Relaxed structures from a DFT study of the reaction PH2C(CH3)3(g) → PHC(CH3)3* + H* (dissociative adsorption) at the two atoms of one dimer (bare Si and bare Si) on otherwise H-covered Si(001)-2×1

They can include metastable forms and reference structures, such as a clean host or a free molecule. Learned potentials proposed many of the starting structures, and made any amorphous part.

A slab (C4H57PSi112), relaxed in r2SCAN+rVV10 with the first 64 atoms held:
174
Lattice="15.3748 0 0 0 15.3748 0 0 0 27.5" pbc="T T F"
H 1.922 0.789 6
H 5.766 0.789 6
H 9.609 0.789 6
H 13.453 0.789 6
H 1.922 3.055 6
H 5.766 3.055 6
H 9.609 3.055 6
H 13.453 3.055 6
H 1.922 4.633 6
H 5.766 4.633 6
H 9.609 4.633 6
H 13.453 4.633 6
H 1.922 6.899 6
H 5.766 6.899 6
H 9.609 6.899 6
H 13.453 6.899 6
H 1.922 8.476 6
H 5.766 8.476 6
H 9.609 8.476 6
H 13.453 8.476 6
H 1.922 10.742 6
H 5.766 10.742 6
H 9.609 10.742 6
H 13.453 10.742 6
H 1.922 12.32 6
H 5.766 12.32 6
H 9.609 12.32 6
H 13.453 12.32 6
H 1.922 14.586 6
H 5.766 14.586 6
H 9.609 14.586 6
H 13.453 14.586 6
Si 1.922 1.922 6.968
Si 5.766 1.922 6.968
Si 9.609 1.922 6.968
Si 13.453 1.922 6.968
Si 1.922 5.766 6.968
Si 5.766 5.766 6.968
Si 9.609 5.766 6.968
Si 13.453 5.766 6.968
Si 1.922 9.609 6.968
Si 5.766 9.609 6.968
Si 9.609 9.609 6.968
Si 13.453 9.609 6.968
Si 1.922 13.453 6.968
Si 5.766 13.453 6.968
Si 9.609 13.453 6.968
Si 13.453 13.453 6.968
Si 0 1.922 8.327
Si 3.844 1.922 8.327
Si 7.687 1.922 8.327
Si 11.531 1.922 8.327
Si 0 5.766 8.327
Si 3.844 5.766 8.327
Si 7.687 5.766 8.327
Si 11.531 5.766 8.327
Si 0 9.609 8.327
Si 3.844 9.609 8.327
Si 7.687 9.609 8.327
Si 11.531 9.609 8.327
Si 0 13.453 8.327
Si 3.844 13.453 8.327
Si 7.687 13.453 8.327
Si 11.531 13.453 8.327
Si 3.879 0 9.686
Si 7.657 0 9.685
Si 11.565 0 9.683
Si 15.344 0 9.683
Si 3.878 3.844 9.686
Si 7.653 3.843 9.683
Si 11.562 3.842 9.681
Si 15.338 3.843 9.683
Si 3.878 7.687 9.686
Si 7.659 7.687 9.686
Si 11.563 7.687 9.685
Si 15.339 7.687 9.683
Si 3.878 11.53 9.686
Si 7.653 11.532 9.683
Si 11.562 11.533 9.681
Si 15.338 11.532 9.683
Si 1.924 0 10.959
Si 9.611 0 10.96
Si 1.921 3.842 10.954
Si 9.607 3.841 10.953
Si 1.92 7.687 10.956
Si 9.609 7.687 10.965
Si 1.921 11.533 10.954
Si 9.607 11.533 10.953
Si 5.769 0 11.13
Si 13.455 0 11.122
Si 5.768 3.846 11.132
Si 13.448 3.845 11.123
Si 5.77 7.687 11.128
Si 13.453 7.687 11.125
Si 5.768 11.528 11.132
Si 13.448 11.529 11.122
Si 1.923 1.923 12.274
Si 9.616 1.923 12.273
Si 1.914 5.763 12.27
Si 9.638 5.758 12.273
Si 1.914 9.612 12.269
Si 9.637 9.617 12.273
Si 1.923 13.452 12.274
Si 9.615 13.451 12.273
Si 5.77 1.924 12.534
Si 13.453 1.922 12.52
Si 5.769 5.772 12.538
Si 13.427 5.763 12.523
Si 5.769 9.602 12.538
Si 13.427 9.612 12.522
Si 5.77 13.451 12.534
Si 13.453 13.453 12.52
Si 0.088 5.759 13.748
Si 0.088 9.616 13.747
Si 0.107 1.922 13.764
Si 3.735 1.923 13.77
Si 7.806 1.922 13.771
Si 11.429 1.928 13.766
Si 7.816 5.746 13.767
Si 3.726 5.766 13.768
Si 11.418 5.843 13.79
Si 11.417 9.532 13.789
Si 3.726 9.609 13.767
Si 7.815 9.628 13.768
Si 11.429 13.446 13.766
Si 0.107 13.453 13.764
Si 3.736 13.452 13.77
Si 7.806 13.452 13.771
Si 8.663 7.687 14.81
Si 0.715 0 14.983
Si 3.123 0 14.987
Si 8.419 0 14.988
Si 10.827 0 14.981
Si 0.708 3.848 14.981
Si 3.116 3.845 14.986
Si 8.449 3.836 14.988
Si 10.857 3.873 14.967
Si 0.67 7.688 14.957
Si 3.065 7.688 14.96
Si 0.708 11.527 14.981
Si 3.116 11.53 14.986
Si 8.448 11.538 14.989
Si 10.857 11.502 14.967
Si 11.039 7.688 15.245
H 0.181 -0.001 16.379
H 3.657 0 16.383
H 7.884 -0.001 16.383
H 11.358 0 16.377
H 0.175 3.848 16.376
H 7.913 3.842 16.386
H 11.367 3.849 16.373
H 3.652 3.851 16.383
H 5.707 6.389 16.363
H 0.155 7.687 16.359
H 3.525 7.689 16.376
H 5.715 8.997 16.382
H 0.175 11.526 16.376
H 3.652 11.524 16.383
H 7.912 11.531 16.387
H 11.367 11.525 16.373
P 8.241 7.684 17.055
C 5.861 6.413 17.445
C 5.863 8.953 17.464
H 8.928 6.594 17.622
H 8.926 8.773 17.626
H 6.408 5.512 17.732
H 6.408 9.848 17.771
H 4.877 6.376 17.919
C 6.595 7.679 17.89
H 4.876 8.98 17.933
C 6.819 7.668 19.403
H 7.359 6.775 19.725
H 7.371 8.548 19.738
H 5.848 7.671 19.906

A slab (C4H57PSi112), relaxed in r2SCAN+rVV10 with the first 64 atoms held:
174
Lattice="15.3748 0 0 0 15.3748 0 0 0 27.5" pbc="T T F"
H 1.922 0.789 6
H 5.766 0.789 6
H 9.609 0.789 6
H 13.453 0.789 6
H 1.922 3.055 6
H 5.766 3.055 6
H 9.609 3.055 6
H 13.453 3.055 6
H 1.922 4.633 6
H 5.766 4.633 6
H 9.609 4.633 6
H 13.453 4.633 6
H 1.922 6.899 6
H 5.766 6.899 6
H 9.609 6.899 6
H 13.453 6.899 6
H 1.922 8.476 6
H 5.766 8.476 6
H 9.609 8.476 6
H 13.453 8.476 6
H 1.922 10.742 6
H 5.766 10.742 6
H 9.609 10.742 6
H 13.453 10.742 6
H 1.922 12.32 6
H 5.766 12.32 6
H 9.609 12.32 6
H 13.453 12.32 6
H 1.922 14.586 6
H 5.766 14.586 6
H 9.609 14.586 6
H 13.453 14.586 6
Si 1.922 1.922 6.968
Si 5.766 1.922 6.968
Si 9.609 1.922 6.968
Si 13.453 1.922 6.968
Si 1.922 5.766 6.968
Si 5.766 5.766 6.968
Si 9.609 5.766 6.968
Si 13.453 5.766 6.968
Si 1.922 9.609 6.968
Si 5.766 9.609 6.968
Si 9.609 9.609 6.968
Si 13.453 9.609 6.968
Si 1.922 13.453 6.968
Si 5.766 13.453 6.968
Si 9.609 13.453 6.968
Si 13.453 13.453 6.968
Si 0 1.922 8.327
Si 3.844 1.922 8.327
Si 7.687 1.922 8.327
Si 11.531 1.922 8.327
Si 0 5.766 8.327
Si 3.844 5.766 8.327
Si 7.687 5.766 8.327
Si 11.531 5.766 8.327
Si 0 9.609 8.327
Si 3.844 9.609 8.327
Si 7.687 9.609 8.327
Si 11.531 9.609 8.327
Si 0 13.453 8.327
Si 3.844 13.453 8.327
Si 7.687 13.453 8.327
Si 11.531 13.453 8.327
Si 3.877 0 9.685
Si 7.657 0 9.685
Si 11.564 0 9.685
Si 15.341 0 9.684
Si 3.874 3.843 9.684
Si 7.656 3.843 9.682
Si 11.567 3.842 9.682
Si 15.336 3.845 9.688
Si 3.874 7.687 9.682
Si 7.661 7.687 9.682
Si 11.57 7.687 9.683
Si 15.338 7.687 9.686
Si 3.875 11.531 9.684
Si 7.656 11.532 9.682
Si 11.567 11.533 9.682
Si 15.336 11.529 9.688
Si 1.921 0 10.958
Si 9.61 0 10.962
Si 1.919 3.845 10.958
Si 9.612 3.839 10.951
Si 1.92 7.687 10.957
Si 9.615 7.687 10.954
Si 1.92 11.53 10.958
Si 9.612 11.536 10.951
Si 5.768 0 11.126
Si 13.453 0 11.128
Si 5.766 3.841 11.121
Si 13.447 3.853 11.137
Si 5.767 7.687 11.115
Si 13.454 7.687 11.134
Si 5.766 11.533 11.121
Si 13.447 11.521 11.137
Si 1.92 1.922 12.274
Si 9.614 1.924 12.275
Si 1.917 5.767 12.275
Si 9.651 5.76 12.26
Si 1.917 9.608 12.276
Si 9.651 9.615 12.26
Si 1.92 13.452 12.275
Si 9.614 13.451 12.274
Si 5.768 1.923 12.528
Si 13.449 1.924 12.527
Si 5.766 5.768 12.516
Si 13.424 5.774 12.548
Si 5.766 9.606 12.516
Si 13.424 9.601 12.548
Si 5.768 13.452 12.527
Si 13.449 13.451 12.528
Si 7.816 5.752 13.72
Si 7.816 9.623 13.721
Si 0.107 1.923 13.767
Si 3.736 1.921 13.766
Si 7.799 1.925 13.769
Si 11.422 1.932 13.774
Si 0.099 5.768 13.766
Si 3.738 5.764 13.763
Si 11.401 5.857 13.812
Si 11.401 9.518 13.813
Si 0.1 9.606 13.766
Si 3.738 9.61 13.763
Si 11.422 13.443 13.774
Si 0.107 13.452 13.768
Si 3.736 13.454 13.766
Si 7.799 13.451 13.767
Si 8.607 7.687 14.819
Si 0.717 0 14.985
Si 3.125 0 14.986
Si 8.41 0 14.986
Si 10.818 0 14.985
Si 0.716 3.847 14.985
Si 3.125 3.843 14.983
Si 8.428 3.853 14.973
Si 10.838 3.878 14.973
Si 0.713 7.687 14.988
Si 3.122 7.687 14.979
Si 0.716 11.527 14.985
Si 3.125 11.531 14.983
Si 8.427 11.523 14.972
Si 10.837 11.497 14.973
Si 10.987 7.687 15.298
H 0.186 0 16.382
H 3.661 0 16.38
H 7.873 -0.001 16.381
H 11.345 0 16.383
H 0.189 3.844 16.383
H 3.664 3.849 16.378
H 7.868 3.88 16.363
H 11.338 3.852 16.382
H 0.193 7.687 16.388
H 3.665 7.688 16.376
H 0.19 11.529 16.383
H 3.666 11.526 16.378
H 7.864 11.5 16.36
H 11.336 11.524 16.383
P 7.333 7.679 16.743
H 6.458 6.573 16.789
H 6.408 8.743 16.762
H 9.785 6.459 17.816
H 9.752 8.998 17.774
C 8.108 7.717 18.419
H 8.345 9.89 18.393
H 8.4 5.551 18.461
C 8.951 8.99 18.517
C 8.983 6.469 18.558
H 6.37 6.822 19.395
H 6.342 8.595 19.361
H 9.443 6.474 19.55
C 6.987 7.72 19.461
H 9.412 9.028 19.507
H 7.435 7.746 20.458

A slab (C4H57PSi112), relaxed in r2SCAN+rVV10 with the first 64 atoms held:
174
Lattice="15.3748 0 0 0 15.3748 0 0 0 27.5" pbc="T T F"
H 1.922 0.789 6
H 5.766 0.789 6
H 9.609 0.789 6
H 13.453 0.789 6
H 1.922 3.055 6
H 5.766 3.055 6
H 9.609 3.055 6
H 13.453 3.055 6
H 1.922 4.633 6
H 5.766 4.633 6
H 9.609 4.633 6
H 13.453 4.633 6
H 1.922 6.899 6
H 5.766 6.899 6
H 9.609 6.899 6
H 13.453 6.899 6
H 1.922 8.476 6
H 5.766 8.476 6
H 9.609 8.476 6
H 13.453 8.476 6
H 1.922 10.742 6
H 5.766 10.742 6
H 9.609 10.742 6
H 13.453 10.742 6
H 1.922 12.32 6
H 5.766 12.32 6
H 9.609 12.32 6
H 13.453 12.32 6
H 1.922 14.586 6
H 5.766 14.586 6
H 9.609 14.586 6
H 13.453 14.586 6
Si 1.922 1.922 6.968
Si 5.766 1.922 6.968
Si 9.609 1.922 6.968
Si 13.453 1.922 6.968
Si 1.922 5.766 6.968
Si 5.766 5.766 6.968
Si 9.609 5.766 6.968
Si 13.453 5.766 6.968
Si 1.922 9.609 6.968
Si 5.766 9.609 6.968
Si 9.609 9.609 6.968
Si 13.453 9.609 6.968
Si 1.922 13.453 6.968
Si 5.766 13.453 6.968
Si 9.609 13.453 6.968
Si 13.453 13.453 6.968
Si 0 1.922 8.327
Si 3.844 1.922 8.327
Si 7.687 1.922 8.327
Si 11.531 1.922 8.327
Si 0 5.766 8.327
Si 3.844 5.766 8.327
Si 7.687 5.766 8.327
Si 11.531 5.766 8.327
Si 0 9.609 8.327
Si 3.844 9.609 8.327
Si 7.687 9.609 8.327
Si 11.531 9.609 8.327
Si 0 13.453 8.327
Si 3.844 13.453 8.327
Si 7.687 13.453 8.327
Si 11.531 13.453 8.327
Si 3.877 0 9.685
Si 7.654 0 9.685
Si 11.561 0 9.685
Si 15.341 0 9.685
Si 3.883 3.845 9.688
Si 7.651 3.842 9.682
Si 11.563 3.842 9.681
Si 15.344 3.843 9.684
Si 3.881 7.687 9.685
Si 7.649 7.688 9.683
Si 11.558 7.687 9.682
Si 15.345 7.687 9.682
Si 3.883 11.529 9.688
Si 7.651 11.533 9.682
Si 11.562 11.532 9.681
Si 15.344 11.531 9.684
Si 1.922 -0.001 10.959
Si 9.608 0.001 10.963
Si 1.924 3.844 10.958
Si 9.607 3.84 10.95
Si 1.924 7.687 10.957
Si 9.604 7.688 10.953
Si 1.924 11.53 10.958
Si 9.607 11.536 10.95
Si 5.765 0 11.128
Si 13.451 0 11.126
Si 13.452 3.841 11.121
Si 5.771 3.854 11.137
Si 5.765 7.687 11.134
Si 13.451 7.687 11.115
Si 5.771 11.52 11.138
Si 13.452 11.533 11.121
Si 1.923 1.922 12.275
Si 9.604 1.925 12.275
Si 1.927 5.766 12.275
Si 9.567 5.761 12.259
Si 1.928 9.608 12.275
Si 9.567 9.615 12.26
Si 1.922 13.451 12.275
Si 9.604 13.451 12.274
Si 5.769 1.924 12.527
Si 13.45 1.923 12.528
Si 5.795 5.774 12.548
Si 13.451 5.768 12.515
Si 5.795 9.6 12.549
Si 13.451 9.606 12.516
Si 5.769 13.45 12.528
Si 13.45 13.451 12.528
Si 11.4 5.752 13.719
Si 11.401 9.623 13.721
Si 0.108 1.921 13.766
Si 3.737 1.923 13.767
Si 7.796 1.933 13.774
Si 11.419 1.925 13.769
Si 0.106 5.764 13.762
Si 3.745 5.768 13.766
Si 7.818 5.86 13.814
Si 7.819 9.515 13.815
Si 0.106 9.609 13.761
Si 3.744 9.606 13.767
Si 7.796 13.443 13.774
Si 0.107 13.452 13.768
Si 3.736 13.451 13.768
Si 11.418 13.45 13.767
Si 10.612 7.688 14.819
Si 0.718 -0.001 14.986
Si 3.127 0 14.986
Si 8.399 0.001 14.984
Si 10.808 0 14.986
Si 0.719 3.844 14.983
Si 3.128 3.847 14.985
Si 8.38 3.879 14.973
Si 10.789 3.853 14.974
Si 0.721 7.687 14.976
Si 3.13 7.687 14.989
Si 0.716 11.528 14.984
Si 3.126 11.526 14.986
Si 8.381 11.496 14.974
Si 10.791 11.523 14.973
Si 8.231 7.686 15.308
H 0.183 0 16.381
H 3.658 0 16.382
H 7.872 0.001 16.382
H 11.344 -0.001 16.381
H 3.654 3.844 16.383
H 0.179 3.85 16.378
H 7.879 3.853 16.382
H 11.351 3.884 16.363
H 0.176 7.687 16.372
H 3.646 7.687 16.39
H 0.173 11.516 16.378
H 3.653 11.53 16.384
H 7.881 11.522 16.384
H 11.352 11.504 16.362
P 11.914 7.697 16.725
H 12.83 8.771 16.724
H 12.799 6.599 16.761
H 9.486 6.47 17.832
H 9.519 9.014 17.779
C 11.168 7.733 18.413
H 10.924 9.906 18.4
H 10.882 5.565 18.457
C 10.32 9.004 18.521
C 10.298 6.482 18.563
H 12.944 8.619 19.328
H 12.921 6.846 19.368
C 12.302 7.743 19.44
H 9.86 9.036 19.512
H 9.851 6.484 19.56
H 11.868 7.771 20.443
